Relaxed structures from a DFT study of the aqueous equilibrium [Zn(C2H3N3)(H2O)5]²⁺ + C2H3N3 ⇌ [Zn(C2H3N3)2(H2O)4]²⁺ + H2O; ligand, in any protonation state: 1,2,4-triazole

They can include metastable forms and fragments. Learned potentials proposed many of the starting structures.

A dissolved species (4 C, 14 H, 6 N, 4 O and 1 Zn atoms, charge +2, singlet), relaxed in B3LYP-D4 in a continuum of water:
29
pbc="F F F"
Zn -0.115 0.019 -0.049
C 2.026 3.159 -1.691
N 0.932 3.905 -1.377
C 0.045 3.059 -0.807
N 0.577 1.856 -0.775
N 1.828 1.914 -1.332
H 2.921 3.557 -2.167
H -0.939 3.339 -0.44
C -0.587 -3.371 2.279
N -1.314 -3.841 1.229
C -1.309 -2.864 0.295
N -0.609 -1.849 0.755
N -0.151 -2.165 2.008
H -0.406 -3.93 3.195
H -1.805 -2.921 -0.671
O -1.149 -0.481 -1.893
O 0.773 0.405 1.924
O 1.761 -0.778 -0.871
O -1.96 0.961 0.607
H 0.804 4.905 -1.54
H -1.774 -4.75 1.159
H -0.681 -1.142 -2.429
H -1.276 0.279 -2.485
H 0.687 -0.479 2.348
H 1.724 0.595 1.893
H 2.214 0.051 -1.151
H 2.338 -1.185 -0.206
H -2.691 0.335 0.734
H -1.866 1.415 1.46

A dissolved species (4 C, 12 H, 6 N, 3 O and 1 Zn atoms, charge +2, singlet), relaxed in B3LYP-D4 in a continuum of water:
26
pbc="F F F"
Zn -0.173 -0.659 -0.016
C 2.82 0.164 2.632
N 3.611 0.184 1.523
C 2.804 -0.074 0.473
N 1.578 -0.242 0.924
N 1.583 -0.093 2.288
H 3.183 0.339 3.643
H 3.123 -0.13 -0.566
C -2.193 1.841 -2.53
N -2.858 2.215 -1.401
C -2.337 1.489 -0.391
N -1.398 0.708 -0.884
N -1.303 0.926 -2.235
H -2.389 2.253 -3.518
H -2.648 1.547 0.65
O 0.757 -0.881 -1.961
O -1.111 -0.496 1.932
O -0.717 -2.65 -0.085
H 4.616 0.359 1.489
H -3.603 2.91 -1.33
H 0.165 -0.347 -2.537
H 0.763 -1.776 -2.336
H -0.332 -0.386 2.523
H -1.578 -1.287 2.246
H -1.499 -2.896 0.438
H -0.864 -3.018 -0.972

A dissolved species (4 C, 10 H, 6 N, 2 O and 1 Zn atoms, charge +2, singlet), relaxed in B3LYP-D4 in a continuum of water:
23
pbc="F F F"
Zn 0.708 0.153 -0.029
C -0.81 -1.814 1.692
N -0.05 -0.678 1.612
C 0.061 -0.254 2.874
N -0.604 -1.106 3.651
N -1.162 -2.1 2.926
H -1.09 -2.414 0.827
H 0.594 0.627 3.226
C -1.826 -0.118 -1.652
N -0.563 0.402 -1.54
C -0.385 1.103 -2.663
N -1.492 0.995 -3.393
N -2.416 0.228 -2.774
H -2.286 -0.748 -0.892
H 0.499 1.671 -2.948
O 2.253 -0.998 -0.674
O 1.612 1.897 0.485
H 2.947 -1.211 -0.028
H 2.534 2.003 0.193
H -0.714 -1.066 4.666
H -1.678 1.414 -4.306
H 2.715 -0.701 -1.477
H 1.153 2.714 0.224

A dissolved species (4 C, 14 H, 6 N, 4 O and 1 Zn atoms, charge +2, singlet), relaxed in B3LYP-D4 in a continuum of water:
29
pbc="F F F"
Zn -0.385 0.649 -0.624
C -1.387 -0.232 3.306
N -1.89 -1.39 2.799
C -1.699 -1.332 1.461
N -1.109 -0.194 1.17
N -0.909 0.505 2.333
H -1.391 0.023 4.365
H -1.991 -2.107 0.755
C 2.761 -2.001 -1.149
N 3.458 -1.156 -0.342
C 2.616 -0.142 -0.036
N 1.464 -0.361 -0.63
N 1.55 -1.535 -1.334
H 3.168 -2.92 -1.567
H 2.864 0.706 0.598
O 0.343 2.257 0.637
O -2.271 1.653 -1.005
O 0.226 1.82 -2.346
O -1.1 -1.007 -1.825
H -2.328 -2.15 3.321
H 4.424 -1.263 -0.03
H -0.017 1.993 1.516
H -0.038 3.127 0.442
H -2.245 2.611 -0.85
H -3 1.327 -0.453
H 1.011 1.483 -2.807
H -0.45 1.923 -3.035
H -1.403 -0.763 -2.714
H -0.272 -1.525 -1.954

A dissolved species with 12 outer waters (4 C, 38 H, 6 N, 16 O and 1 Zn atoms, charge +2, singlet), relaxed in B3LYP-D4 in a continuum of water:
65
pbc="F F F"
Zn 0.065 -0.755 -0.098
C -1.311 -1.745 3.74
N -1.603 -2.946 3.182
C -1.319 -2.819 1.865
N -0.879 -1.602 1.632
N -0.87 -0.915 2.819
H -1.436 -1.515 4.797
H -1.435 -3.608 1.126
C 2.952 -3.797 -0.202
N 3.516 -3.141 0.848
C 2.734 -2.058 1.078
N 1.748 -2.058 0.211
N 1.88 -3.154 -0.601
H 3.349 -4.715 -0.631
H 2.909 -1.319 1.856
O 0.852 0.741 1.275
O -1.681 0.452 -0.463
O 1.083 0.124 -1.714
O -0.673 -2.338 -1.358
H -1.972 -3.795 3.668
H 4.357 -3.408 1.359
H 0.403 0.519 2.115
H 0.541 1.657 1.025
H -1.495 1.271 -0.987
H -2.055 0.78 0.401
H 1.577 0.974 -1.727
H 0.761 -0.006 -2.643
H -1.06 -2.122 -2.24
H 0.112 -2.905 -1.503
O -1.255 2.804 -1.76
H -2.05 3.338 -1.904
H -0.74 2.833 -2.607
O 3.514 1.502 1.469
H 2.599 1.134 1.48
H 3.767 1.578 2.401
O 2.481 2.453 -2.197
H 2.663 3.024 -1.41
H 3.349 2.232 -2.567
O 2.841 3.777 0.144
H 3.203 3.04 0.702
H 3.398 4.554 0.305
O -3.791 -0.406 -2.005
H -4.328 -1.057 -1.528
H -3.086 -0.134 -1.366
O 0.374 2.734 -3.916
H 0.424 3.489 -4.521
H 1.208 2.748 -3.385
O 0.178 3.221 0.539
H 1.069 3.601 0.373
H -0.282 3.164 -0.332
O -2.583 -5.16 4.54
H -3.464 -5.444 4.247
H -2.03 -5.954 4.458
O -1.972 -1.555 -3.642
H -2.348 -2.209 -4.251
H -2.738 -1.167 -3.142
O 0.245 -0.051 -4.275
H 0.108 0.916 -4.342
H -0.64 -0.467 -4.164
O -2.628 1.244 1.937
H -2.026 0.68 2.46
H -2.351 2.171 2.138
O -1.77 3.837 2.334
H -1.404 4.003 3.216
H -0.986 3.734 1.741

A dissolved species with 12 outer waters (4 C, 36 H, 6 N, 15 O and 1 Zn atoms, charge +2, singlet), relaxed in B3LYP-D4 in a continuum of water:
62
pbc="F F F"
Zn -0.576 0.38 -0.055
C 2.601 1.342 2.345
N 3.252 1.539 1.168
C 2.358 1.259 0.2
N 1.217 0.906 0.761
N 1.365 0.96 2.123
H 3.055 1.485 3.323
H 2.552 1.316 -0.868
C -2.395 3.48 -2.073
N -3.356 3.283 -1.133
C -2.922 2.263 -0.367
N -1.75 1.855 -0.82
N -1.414 2.625 -1.9
H -2.445 4.241 -2.85
H -3.455 1.85 0.486
O 0.404 -0.313 -1.837
O -1.372 0.592 1.977
O -1.458 -1.471 -0.055
H 4.252 1.844 1.037
H -4.254 3.813 -1.023
H 0.645 0.424 -2.46
H -0.168 -0.946 -2.327
H -0.546 0.673 2.5
H -1.816 -0.24 2.275
H -2.08 -1.709 0.679
H -1.733 -1.844 -0.926
O -2.5 -1.86 2.345
H -3.361 -2.121 2.748
H -1.802 -2.457 2.71
O 0.167 -4.499 -1.913
H -0.189 -5.399 -1.864
H 0.299 -4.202 -0.977
O 6.406 4.56 2.319
H 5.607 5.069 2.531
H 6.988 5.197 1.876
O 0.61 -3.248 0.5
H 1.415 -2.789 0.153
H -0.111 -2.603 0.324
O -0.338 -3.403 3.099
H 0.231 -2.94 3.732
H 0.151 -3.371 2.242
O -1.35 -2.321 -2.597
H -0.883 -3.185 -2.486
H -1.978 -2.435 -3.326
O -4.909 -2.583 3.47
H -5.345 -1.852 3.936
H -5.563 -2.878 2.816
O 2.741 -3.934 -2.763
H 2.731 -3.638 -3.686
H 1.818 -4.226 -2.577
O 2.571 -1.875 -0.878
H 1.883 -1.283 -1.252
H 2.718 -2.552 -1.578
O 5.838 2.342 0.79
H 6.063 3.137 1.333
H 6.477 1.663 1.055
O -5.7 4.721 -0.886
H -6.498 4.214 -1.105
H -5.863 5.058 0.01
O 0.902 1.913 -3.24
H 0.745 1.884 -4.196
H 0.068 2.286 -2.845
